Relaxed surfaces of Si33C31 (P-43m)

Miller indices refer to the conventional cell with roughly a = 8.8 Å. A slab's termination, or an adsorbate's site, needn't be the most stable one. Unless it was free, the lattice is the bulk crystal's, which may come from another functional.

A (110) slab (62 C and 66 Si atoms), relaxed in r2SCAN with the first 64 atoms held:
128
Lattice="8.7825 0 0 0 12.4203 0 0 0 24.6216" pbc="T T F"
Si 1.244 0 9.792
Si 5.482 0 9.995
C 2.246 1.588 9.963
C 6.536 1.588 9.963
Si 1.101 3.112 9.996
Si 5.465 3.123 9.983
C 2.201 4.66 10.004
C 6.582 4.662 10.002
Si 1.099 6.21 10.033
Si 5.488 6.21 10
C 2.201 7.76 10.004
C 6.582 7.758 10.002
Si 1.101 9.308 9.996
Si 5.465 9.298 9.983
C 2.246 10.832 9.963
C 6.536 10.832 9.963
Si 0 0 11.551
C 4.391 0 11.551
Si 3.301 1.556 11.551
Si 7.539 1.759 11.551
C 4.39 3.112 11.551
C 0 3.177 11.551
Si 3.294 4.659 11.551
Si 7.684 4.691 11.551
C 0 6.21 11.551
C 4.391 6.21 11.551
Si 7.684 7.729 11.551
Si 3.294 7.761 11.551
C 0 9.244 11.551
C 4.39 9.308 11.551
Si 7.539 10.661 11.551
Si 3.301 10.864 11.551
Si 5.482 0 13.108
C 2.246 1.588 13.14
C 6.536 1.588 13.14
Si 1.101 3.112 13.107
Si 5.465 3.123 13.12
C 2.201 4.66 13.099
C 6.582 4.662 13.101
Si 1.099 6.21 13.07
Si 5.488 6.21 13.103
C 2.201 7.76 13.099
C 6.582 7.758 13.101
Si 1.101 9.308 13.107
Si 5.465 9.298 13.12
C 2.246 10.832 13.14
C 6.536 10.832 13.14
Si 1.244 0 13.311
Si 3.317 4.641 14.639
Si 7.682 4.654 14.649
C 0 6.21 14.585
C 4.393 6.21 14.649
Si 3.317 7.779 14.639
Si 7.682 7.766 14.649
C 0 0 14.728
C 4.393 0 14.664
Si 3.317 1.569 14.674
Si 7.682 1.556 14.664
C 0 3.105 14.657
C 4.391 3.105 14.657
C 0 9.315 14.657
C 4.391 9.315 14.657
Si 3.317 10.852 14.674
Si 7.682 10.864 14.664
C 2.151 1.563 6.933
C 6.524 1.56 6.931
C 2.127 4.664 6.949
C 6.556 4.665 6.944
C 2.127 7.756 6.949
C 6.556 7.755 6.944
C 2.151 10.857 6.933
C 6.524 10.861 6.931
Si 1.309 0 7.096
Si 5.697 0 7.152
Si 1.3 3.107 7.163
Si 5.705 3.12 7.155
Si 1.285 6.21 7.181
Si 5.707 6.21 7.169
Si 1.3 9.313 7.163
Si 5.705 9.3 7.155
C 8.732 0 8.341
C 4.354 0 8.421
Si 3.313 1.578 8.371
Si 7.668 1.561 8.387
C 4.357 3.134 8.409
C 8.743 3.104 8.439
Si 3.278 4.668 8.396
Si 7.678 4.661 8.415
C 4.353 6.21 8.43
Si 3.278 7.753 8.396
Si 7.678 7.759 8.415
C 4.357 9.286 8.409
C 8.743 9.316 8.439
Si 3.313 10.842 8.371
Si 7.668 10.86 8.387
C 8.744 6.21 8.466
C 6.539 1.548 16.221
C 2.165 1.551 16.227
Si 1.084 3.092 16.243
Si 5.489 3.112 16.244
C 2.152 4.649 16.199
C 6.572 4.666 16.205
Si 1.084 6.21 16.19
Si 5.49 6.21 16.244
C 2.152 7.771 16.199
C 6.572 7.754 16.205
Si 1.084 9.328 16.243
Si 5.489 9.308 16.244
C 2.165 10.869 16.227
C 6.539 10.873 16.221
Si 1.09 0 16.306
Si 5.471 0 16.253
Si 7.886 1.522 17.486
Si 3.506 1.557 17.496
Si 3.488 4.664 17.478
Si 3.488 7.756 17.478
Si 3.506 10.863 17.496
Si 7.886 10.899 17.486
Si 7.817 4.565 17.583
Si 7.817 7.855 17.583
C 4.338 0 17.719
C 8.733 3.047 17.682
C 4.343 3.116 17.695
C 4.335 6.21 17.681
C 4.343 9.304 17.695
C 8.733 9.373 17.682
C 8.734 0 17.762
Si 0.213 6.21 18.58

A (111) slab (93 C and 99 Si atoms), relaxed in r2SCAN with the first 64 atoms held:
192
Lattice="12.4203 0 0 6.2101 10.7563 0 0 0 27.1731" pbc="T T F"
Si 12.42 2.031 11.931
Si 7.969 9.741 11.931
Si 16.871 9.741 11.931
Si 3.112 1.797 12.014
Si 6.21 1.774 12.043
Si 9.308 1.797 12.014
Si 4.641 4.491 12.043
Si 7.779 4.491 12.043
Si 10.852 4.512 12.014
Si 13.989 4.512 12.014
Si 9.333 7.142 12.014
Si 15.508 7.142 12.014
Si 6.21 7.163 12.014
Si 12.42 7.171 12.013
Si 10.902 9.859 12.014
Si 13.939 9.859 12.014
Si 0 0 12.649
C 3.177 0 12.649
C 6.21 0 12.649
C 9.244 0 12.649
C 1.588 2.751 12.649
C 10.832 2.751 12.649
C 3.105 5.378 12.649
C 9.315 5.378 12.649
C 12.42 5.384 12.644
C 4.622 8.005 12.649
C 7.799 8.005 12.649
C 10.872 8.065 12.644
C 13.968 8.065 12.644
C 4.66 2.691 12.655
C 7.76 2.691 12.655
C 6.21 5.375 12.655
Si 6.21 0.02 14.523
Si 3.123 5.368 14.523
Si 9.298 5.368 14.523
Si 12.42 5.374 14.543
Si 10.864 8.069 14.543
Si 13.976 8.069 14.543
Si 3.112 0 14.554
Si 9.308 0 14.554
Si 1.556 2.695 14.554
Si 4.659 2.69 14.551
Si 7.761 2.69 14.551
Si 10.864 2.695 14.554
Si 6.21 5.377 14.551
Si 4.654 8.061 14.554
Si 7.766 8.061 14.554
Si 0 0 14.803
C 10.832 6.254 15.126
C 14.009 6.254 15.126
C 12.42 9.005 15.126
C 1.588 0.917 15.243
C 4.66 0.903 15.183
C 7.76 0.903 15.183
C 10.832 0.917 15.243
C 3.112 3.584 15.183
C 6.21 3.585 15.184
C 9.308 3.584 15.183
C 12.42 3.585 15.184
C 4.662 6.269 15.183
C 7.758 6.269 15.183
C 6.21 8.922 15.243
C 9.315 8.964 15.184
C 15.525 8.964 15.184
Si 4.181 2.414 6.615
Si 8.239 2.414 6.615
Si 6.21 5.929 6.615
Si 6.21 3.585 6.767
Si 3.113 0.016 6.894
Si 9.307 0.016 6.894
Si 1.57 2.688 6.894
Si 10.85 2.688 6.894
Si 12.42 5.434 6.93
Si 10.916 8.039 6.93
Si 13.924 8.039 6.93
Si 4.667 8.052 6.894
Si 7.753 8.052 6.894
Si 0 0 7.31
Si 6.21 0.025 7.387
C 12.42 3.619 7.44
Si 3.127 5.365 7.387
Si 9.293 5.365 7.387
C 9.344 8.947 7.44
C 15.497 8.947 7.44
C 1.554 0.897 7.56
C 10.867 0.897 7.56
C 10.853 6.266 7.586
C 13.988 6.266 7.586
C 6.21 8.962 7.56
C 12.42 8.981 7.586
C 4.631 0.862 7.654
C 7.789 0.862 7.654
C 3.062 3.58 7.654
C 9.358 3.58 7.654
C 4.641 6.315 7.654
C 7.779 6.315 7.654
Si 12.42 3.621 9.394
Si 9.346 8.946 9.394
Si 15.494 8.946 9.394
Si 1.564 0.903 9.493
Si 4.661 0.897 9.53
Si 7.759 0.897 9.53
Si 10.856 0.903 9.493
Si 3.107 3.588 9.53
Si 6.21 3.585 9.472
Si 9.313 3.588 9.53
Si 4.656 6.271 9.53
Si 7.764 6.271 9.53
Si 10.859 6.269 9.508
Si 13.982 6.269 9.508
Si 6.21 8.951 9.493
Si 12.42 8.974 9.508
C 12.42 1.844 10.034
C 7.807 9.834 10.034
C 17.033 9.834 10.034
C 3.105 1.793 10.119
C 6.21 1.8 10.135
C 9.316 1.793 10.119
C 4.664 4.478 10.135
C 7.757 4.478 10.135
C 10.877 4.482 10.114
C 13.964 4.482 10.114
C 6.21 7.171 10.119
C 9.32 7.179 10.114
C 12.42 7.171 10.098
C 15.521 7.179 10.114
C 10.863 9.852 10.114
C 13.977 9.852 10.114
Si 10.674 6.163 16.991
Si 14.167 6.163 16.991
Si 12.42 9.187 16.991
Si 4.666 0.918 17.096
Si 7.754 0.918 17.096
Si 3.128 3.582 17.096
Si 6.21 3.585 17.075
Si 9.292 3.582 17.096
Si 12.42 3.581 17.086
Si 4.672 6.256 17.096
Si 7.748 6.256 17.096
Si 9.311 8.966 17.086
Si 15.529 8.966 17.086
Si 1.565 0.904 17.157
Si 10.855 0.904 17.157
Si 6.21 8.949 17.157
C 3.126 1.805 17.743
C 6.21 1.795 17.659
C 9.294 1.805 17.743
C 12.42 1.792 17.694
C 4.66 4.481 17.659
C 7.761 4.481 17.659
C 10.875 4.479 17.684
C 13.966 4.479 17.684
C 6.21 7.147 17.743
C 9.317 7.178 17.684
C 15.524 7.178 17.684
C 7.762 9.86 17.694
C 10.862 9.855 17.684
C 13.979 9.855 17.684
C 17.078 9.86 17.694
Si 12.42 7.171 18.887
Si 6.21 1.768 19.617
Si 4.636 4.494 19.617
Si 7.784 4.494 19.617
Si 12.42 1.838 19.687
Si 10.858 4.512 19.681
Si 13.983 4.512 19.681
Si 9.337 7.147 19.681
Si 15.504 7.147 19.681
Si 7.802 9.837 19.687
Si 17.039 9.837 19.687
Si 10.899 9.853 19.681
Si 13.942 9.853 19.681
Si 3.082 1.779 19.839
Si 9.339 1.779 19.839
Si 6.21 7.198 19.839
C 0 0 19.928
C 4.661 2.691 19.985
C 7.76 2.691 19.985
C 6.21 5.375 19.985
C 12.42 5.552 19.986
C 11.019 7.98 19.986
C 13.822 7.98 19.986
C 6.21 0.01 20.089
C 10.887 2.723 20.115
C 13.954 2.723 20.115
C 3.114 5.373 20.089
C 9.306 5.373 20.089
C 7.801 8.067 20.115
C 17.039 8.067 20.115
C 9.335 10.723 20.115
C 15.506 10.723 20.115
Si 12.42 7.171 21.121

A (111) slab (93 C and 99 Si atoms), relaxed in r2SCAN with the first 64 atoms held:
192
Lattice="12.4203 0 0 6.2101 10.7563 0 0 0 27.1731" pbc="T T F"
Si 12.42 2.031 11.931
Si 7.969 9.741 11.931
Si 16.871 9.741 11.931
Si 3.112 1.797 12.014
Si 6.21 1.774 12.043
Si 9.308 1.797 12.014
Si 4.641 4.491 12.043
Si 7.779 4.491 12.043
Si 10.852 4.512 12.014
Si 13.989 4.512 12.014
Si 9.333 7.142 12.014
Si 15.508 7.142 12.014
Si 6.21 7.163 12.014
Si 12.42 7.171 12.013
Si 10.902 9.859 12.014
Si 13.939 9.859 12.014
Si 0 0 12.649
C 3.177 0 12.649
C 6.21 0 12.649
C 9.244 0 12.649
C 1.588 2.751 12.649
C 10.832 2.751 12.649
C 3.105 5.378 12.649
C 9.315 5.378 12.649
C 12.42 5.384 12.644
C 4.622 8.005 12.649
C 7.799 8.005 12.649
C 10.872 8.065 12.644
C 13.968 8.065 12.644
C 4.66 2.691 12.655
C 7.76 2.691 12.655
C 6.21 5.375 12.655
Si 6.21 0.02 14.523
Si 3.123 5.368 14.523
Si 9.298 5.368 14.523
Si 12.42 5.374 14.543
Si 10.864 8.069 14.543
Si 13.976 8.069 14.543
Si 3.112 0 14.554
Si 9.308 0 14.554
Si 1.556 2.695 14.554
Si 4.659 2.69 14.551
Si 7.761 2.69 14.551
Si 10.864 2.695 14.554
Si 6.21 5.377 14.551
Si 4.654 8.061 14.554
Si 7.766 8.061 14.554
Si 0 0 14.803
C 10.832 6.254 15.126
C 14.009 6.254 15.126
C 12.42 9.005 15.126
C 1.588 0.917 15.243
C 4.66 0.903 15.183
C 7.76 0.903 15.183
C 10.832 0.917 15.243
C 3.112 3.584 15.183
C 6.21 3.585 15.184
C 9.308 3.584 15.183
C 12.42 3.585 15.184
C 4.662 6.269 15.183
C 7.758 6.269 15.183
C 6.21 8.922 15.243
C 9.315 8.964 15.184
C 15.525 8.964 15.184
Si 4.18 2.414 6.613
Si 8.24 2.414 6.613
Si 6.21 5.929 6.613
Si 6.21 3.585 6.767
Si 3.115 0.014 6.896
Si 9.305 0.014 6.896
Si 1.57 2.691 6.896
Si 10.851 2.691 6.896
Si 12.42 5.433 6.918
Si 10.915 8.04 6.918
Si 13.926 8.04 6.918
Si 4.665 8.052 6.896
Si 7.755 8.052 6.896
Si 0 0 7.307
Si 6.21 0.024 7.387
C 12.42 3.617 7.448
Si 3.126 5.366 7.387
Si 9.294 5.366 7.387
C 9.343 8.948 7.448
C 15.498 8.948 7.448
C 1.554 0.897 7.559
C 10.866 0.897 7.559
C 10.854 6.267 7.584
C 13.987 6.267 7.584
C 6.21 8.962 7.559
C 12.42 8.98 7.584
C 4.631 0.862 7.653
C 7.789 0.862 7.653
C 3.062 3.58 7.653
C 9.358 3.58 7.653
C 4.641 6.314 7.653
C 7.78 6.314 7.653
Si 12.42 3.619 9.395
Si 9.345 8.947 9.395
Si 15.496 8.947 9.395
Si 1.564 0.903 9.492
Si 4.661 0.896 9.53
Si 7.759 0.896 9.53
Si 10.856 0.903 9.492
Si 3.107 3.589 9.53
Si 6.21 3.585 9.472
Si 9.314 3.589 9.53
Si 4.656 6.271 9.53
Si 7.765 6.271 9.53
Si 10.859 6.27 9.506
Si 13.981 6.27 9.506
Si 6.21 8.951 9.492
Si 12.42 8.973 9.506
C 12.42 1.844 10.034
C 7.807 9.834 10.034
C 17.034 9.834 10.034
C 3.105 1.793 10.118
C 6.21 1.799 10.135
C 9.315 1.793 10.118
C 4.663 4.478 10.135
C 7.757 4.478 10.135
C 10.877 4.482 10.115
C 13.963 4.482 10.115
C 6.21 7.171 10.118
C 9.32 7.179 10.115
C 12.42 7.171 10.098
C 15.52 7.179 10.115
C 10.863 9.852 10.115
C 13.977 9.852 10.115
Si 10.682 6.167 16.99
Si 14.158 6.167 16.99
Si 12.42 9.178 16.99
Si 4.662 0.918 17.097
Si 7.758 0.918 17.097
Si 3.126 3.579 17.097
Si 6.21 3.585 17.092
Si 9.295 3.579 17.097
Si 12.42 3.578 17.086
Si 4.674 6.26 17.097
Si 7.746 6.26 17.097
Si 9.309 8.967 17.086
Si 15.532 8.967 17.086
Si 1.568 0.905 17.152
Si 10.852 0.905 17.152
Si 6.21 8.946 17.152
C 3.118 1.8 17.729
C 6.21 1.794 17.677
C 9.303 1.8 17.729
C 12.42 1.797 17.698
C 4.659 4.481 17.677
C 7.762 4.481 17.677
C 10.877 4.48 17.681
C 13.963 4.48 17.681
C 6.21 7.156 17.729
C 9.319 7.18 17.681
C 15.522 7.18 17.681
C 7.766 9.858 17.698
C 10.862 9.852 17.681
C 13.979 9.852 17.681
C 17.074 9.858 17.698
Si 12.42 7.171 18.934
Si 6.21 1.776 19.668
Si 12.42 1.817 19.707
Si 4.643 4.49 19.668
Si 7.777 4.49 19.668
Si 10.863 4.521 19.674
Si 13.978 4.521 19.674
Si 9.346 7.147 19.674
Si 15.494 7.147 19.674
Si 7.784 9.848 19.707
Si 10.904 9.845 19.674
Si 13.937 9.845 19.674
Si 17.057 9.848 19.707
Si 3.097 1.788 19.766
Si 9.323 1.788 19.766
Si 6.21 7.18 19.766
C 0 0 20.01
C 4.664 2.693 20.029
C 7.756 2.693 20.029
C 6.21 5.37 20.029
C 12.42 5.555 20.001
C 11.021 7.979 20.001
C 13.82 7.979 20.001
C 6.21 0.003 20.081
C 10.877 2.723 20.079
C 13.963 2.723 20.079
C 3.108 5.377 20.081
C 9.313 5.377 20.081
C 7.797 8.058 20.079
C 17.044 8.058 20.079
C 9.34 10.731 20.079
C 15.501 10.731 20.079
Si 12.42 7.171 21.18

A (100) slab (62 C and 66 Si atoms), relaxed in r2SCAN with the first 72 atoms held:
128
Lattice="8.7825 0 0 0 8.7825 0 0 0 31.1416" pbc="T T F"
Si 1.101 1.101 11.098
Si 5.465 1.099 11.081
Si 3.294 3.294 11.104
Si 7.684 3.317 11.081
Si 1.099 5.465 11.081
Si 5.488 5.488 11.104
Si 3.317 7.684 11.081
Si 7.682 7.682 11.098
C 2.246 0 12.152
C 6.536 0 12.152
C 0 2.246 12.152
C 4.39 2.201 12.198
C 2.201 4.39 12.198
C 6.582 4.393 12.198
C 0 6.536 12.152
C 4.393 6.582 12.198
Si 7.539 1.244 13.155
Si 1.244 7.539 13.155
Si 3.301 1.101 13.298
Si 1.101 3.301 13.298
Si 5.465 3.317 13.3
Si 3.317 5.465 13.3
Si 7.682 5.482 13.298
Si 5.482 7.682 13.298
Si 0 0 14.399
C 4.391 0 14.399
C 2.246 2.246 14.399
C 6.536 2.246 14.398
C 0 4.391 14.399
C 4.391 4.391 14.399
C 2.246 6.536 14.398
C 6.536 6.536 14.399
Si 5.482 1.101 15.499
Si 3.317 3.317 15.497
Si 7.682 3.301 15.499
Si 1.101 5.482 15.499
Si 5.465 5.465 15.497
Si 3.301 7.682 15.499
Si 1.244 1.244 15.642
Si 7.539 7.539 15.642
C 2.246 0 16.645
C 6.536 0 16.645
C 0 2.246 16.645
C 4.393 2.201 16.599
C 2.201 4.393 16.599
C 6.582 4.39 16.599
C 0 6.536 16.645
C 4.39 6.582 16.599
Si 3.317 1.099 17.716
Si 7.682 1.101 17.7
Si 1.099 3.317 17.716
Si 5.488 3.294 17.693
Si 3.294 5.488 17.693
Si 7.684 5.465 17.716
Si 1.101 7.682 17.7
Si 5.465 7.684 17.716
C 0 0 18.79
C 4.391 0 18.79
C 2.201 2.201 18.791
C 6.582 2.201 18.788
C 0 4.391 18.79
C 4.391 4.391 18.79
C 2.201 6.582 18.788
C 6.582 6.582 18.791
Si 1.101 1.101 19.88
Si 5.465 1.099 19.864
Si 3.294 3.294 19.887
Si 7.684 3.317 19.864
Si 1.099 5.465 19.864
Si 5.488 5.488 19.887
Si 3.317 7.684 19.864
Si 7.682 7.682 19.88
Si 0.816 0.816 6.91
Si 7.967 7.967 6.91
C 2.128 0.068 7.838
C 0.068 2.128 7.838
C 8.714 6.654 7.838
C 6.654 8.714 7.838
C 3.763 2.785 8.101
C 2.785 3.763 8.101
C 5.998 5.019 8.101
C 5.019 5.998 8.101
Si 3.211 1.133 8.866
Si 7.648 1.134 8.875
Si 1.133 3.211 8.866
Si 5.368 3.414 8.895
Si 3.414 5.368 8.895
Si 7.65 5.571 8.866
Si 1.134 7.648 8.875
Si 5.571 7.65 8.866
C 4.391 0 9.895
C 6.537 2.245 9.936
C 0 4.391 9.895
C 2.245 6.537 9.936
C 0 0 10.028
C 2.167 2.167 10.098
C 6.615 6.615 10.098
C 4.391 4.391 10.164
C 6.582 0.043 20.956
C 4.38 2.171 20.963
C 8.739 2.2 20.956
C 2.171 4.38 20.963
C 6.611 4.403 20.963
C 0.043 6.582 20.956
C 4.403 6.611 20.963
C 2.2 8.739 20.956
Si 5.466 3.316 21.995
Si 3.316 5.466 21.995
Si 3.221 1.06 22.052
Si 7.634 1.149 22.116
Si 1.06 3.221 22.052
Si 7.723 5.561 22.052
Si 1.149 7.634 22.116
Si 5.561 7.723 22.052
C 2.128 2.128 23.059
C 4.391 4.391 23.075
C 6.655 6.655 23.059
C 4.391 0 23.177
C 6.503 2.28 23.219
C 0 4.391 23.177
C 2.28 6.503 23.219
Si 0 0 23.794
Si 3.223 3.223 24.015
Si 5.56 5.56 24.015
Si 5.067 1.481 24.119
Si 7.301 3.716 24.119
Si 1.481 5.067 24.119
Si 3.716 7.301 24.119

A (211) slab (93 C and 99 Si atoms), relaxed in r2SCAN with the first 80 atoms held:
192
Lattice="12.4203 0 0 0 15.2117 0 0 0 24.2793" pbc="T T F"
C 3.105 0 10.207
C 6.21 0.007 10.204
C 9.315 0 10.207
Si 0 1.894 10.203
Si 3.123 1.874 10.197
Si 6.21 1.902 10.205
Si 9.298 1.874 10.197
C 6.21 7.547 10.248
C 3.105 7.606 10.207
C 9.315 7.606 10.207
C 0 7.664 10.166
Si 0 9.536 10.188
Si 3.098 9.506 10.211
Si 9.322 9.506 10.211
C 0 15.207 10.212
Si 6.21 9.423 10.445
Si 1.759 4.352 10.984
Si 10.661 4.352 10.984
C 1.588 2.477 11.083
C 4.662 2.534 11.098
C 7.758 2.534 11.098
C 10.832 2.477 11.083
Si 4.691 4.436 11.102
Si 7.729 4.436 11.102
C 1.55 10.148 11.105
C 10.87 10.148 11.105
Si 1.551 12.043 11.104
Si 4.654 12.047 11.109
Si 7.767 12.047 11.109
Si 10.869 12.043 11.104
C 4.622 10.141 11.165
C 7.798 10.141 11.165
Si 0 5.071 12
C 3.177 5.07 12
C 6.21 5.071 12
C 9.244 5.07 12
Si 6.21 6.945 12.02
Si 3.112 6.976 12
Si 9.308 6.976 12
Si 0 7.225 12
C 0 12.676 12
C 3.098 12.676 11.998
C 6.21 12.676 12
C 9.322 12.676 11.998
Si 0 14.576 12
Si 3.087 14.577 11.971
Si 6.21 14.577 11.991
Si 9.333 14.577 11.971
C 4.622 0 12.834
C 7.799 0 12.834
Si 1.556 1.894 12.898
Si 4.654 1.906 12.89
Si 7.766 1.906 12.89
Si 10.864 1.894 12.898
C 4.66 7.605 12.903
C 7.76 7.605 12.903
C 1.588 7.664 12.917
C 10.832 7.664 12.917
Si 1.569 9.536 12.905
Si 4.641 9.507 12.926
Si 7.779 9.507 12.926
Si 10.852 9.536 12.905
C 1.548 15.207 12.893
C 10.872 15.207 12.893
C 0 2.477 13.834
C 3.105 2.535 13.792
C 9.315 2.535 13.792
C 6.21 2.594 13.751
Si 3.112 4.436 13.797
Si 9.308 4.436 13.797
Si 6.21 4.465 13.774
C 0 10.148 13.789
C 3.105 10.141 13.792
C 6.21 10.136 13.798
C 9.315 10.141 13.792
Si 0 12.043 13.791
Si 3.087 12.016 13.782
Si 6.21 12.035 13.789
Si 9.333 12.016 13.782
Si 0 4.352 14.031
Si 4.036 9.37 6.955
Si 8.384 9.37 6.955
Si 0 14.218 7.051
Si 1.645 9.507 7.471
Si 10.776 9.507 7.471
C 1.523 15.123 7.51
C 10.897 15.123 7.51
C 3.537 7.637 7.597
C 8.884 7.637 7.597
C 5.464 0.187 7.743
C 6.956 0.187 7.743
Si 4.739 1.821 7.749
Si 7.681 1.821 7.749
C 2.175 7.704 7.735
C 10.245 7.704 7.735
Si 6.21 9.882 7.718
Si 1.571 1.649 7.757
Si 10.849 1.649 7.757
Si 3.161 4.455 8.138
Si 9.26 4.455 8.138
C 0 10.211 8.173
C 3.107 2.477 8.35
C 9.313 2.477 8.35
C 0 2.563 8.287
C 6.21 2.779 8.287
Si 0 12.168 8.363
C 3.075 10.222 8.464
C 9.345 10.222 8.464
Si 6.21 11.974 8.543
Si 0 4.354 8.686
Si 6.21 4.501 8.719
Si 3.1 11.978 8.75
Si 9.321 11.978 8.75
C 1.614 5.054 9.183
C 10.806 5.054 9.183
Si 4.54 6.993 9.247
Si 7.881 6.993 9.247
C 4.62 5.113 9.268
C 7.8 5.113 9.268
Si 1.583 6.956 9.33
Si 10.838 6.956 9.33
C 1.545 12.701 9.324
C 4.678 12.709 9.282
C 7.743 12.709 9.282
C 10.875 12.701 9.324
Si 1.57 14.602 9.288
Si 4.71 14.616 9.281
Si 7.71 14.616 9.281
Si 10.85 14.602 9.288
C 1.546 12.676 14.642
C 4.615 12.663 14.596
C 7.806 12.663 14.596
C 10.875 12.676 14.642
C 1.58 5.095 14.712
C 4.661 5.084 14.654
C 7.76 5.084 14.654
C 10.841 5.095 14.712
Si 1.578 6.988 14.718
Si 4.677 6.974 14.676
Si 7.744 6.974 14.676
Si 10.843 6.988 14.718
Si 4.48 14.548 14.663
Si 7.94 14.548 14.663
Si 1.51 14.564 14.653
Si 10.91 14.564 14.653
C 0 0.033 15.508
C 0 7.659 15.53
C 6.21 7.683 15.519
C 2.995 0.063 15.562
C 9.425 0.063 15.562
Si 3.07 1.945 15.624
Si 9.35 1.945 15.624
C 3.14 7.669 15.588
C 9.281 7.669 15.588
Si 6.21 9.598 15.643
Si 0 1.926 15.705
Si 6.21 2.084 15.656
Si 0 9.542 15.652
Si 3.12 9.565 15.655
Si 9.3 9.565 15.655
Si 6.21 14.803 16.158
C 4.625 2.561 16.336
C 7.795 2.561 16.336
C 4.67 10.336 16.327
C 7.75 10.336 16.327
C 1.549 2.638 16.375
C 10.871 2.638 16.375
C 1.562 10.147 16.372
C 10.858 10.147 16.372
Si 4.637 12.19 16.506
Si 7.783 12.19 16.506
Si 1.6 4.449 16.609
Si 4.648 4.37 16.573
Si 7.772 4.37 16.573
Si 10.82 4.449 16.609
Si 1.57 11.953 16.553
Si 10.85 11.953 16.553
C 6.21 13.134 16.901
C 6.21 5.098 17.141
C 0 5.259 17.12
C 0 12.697 17.092
C 3.151 5.189 17.24
C 9.269 5.189 17.24
Si 3.623 6.883 17.236
Si 6.21 6.88 17.247
Si 8.797 6.883 17.236
C 3.055 12.812 17.195
C 9.365 12.812 17.195
Si 2.538 14.485 17.201
Si 9.883 14.485 17.201
Si 0 7.013 17.289
Si 0 14.479 17.253
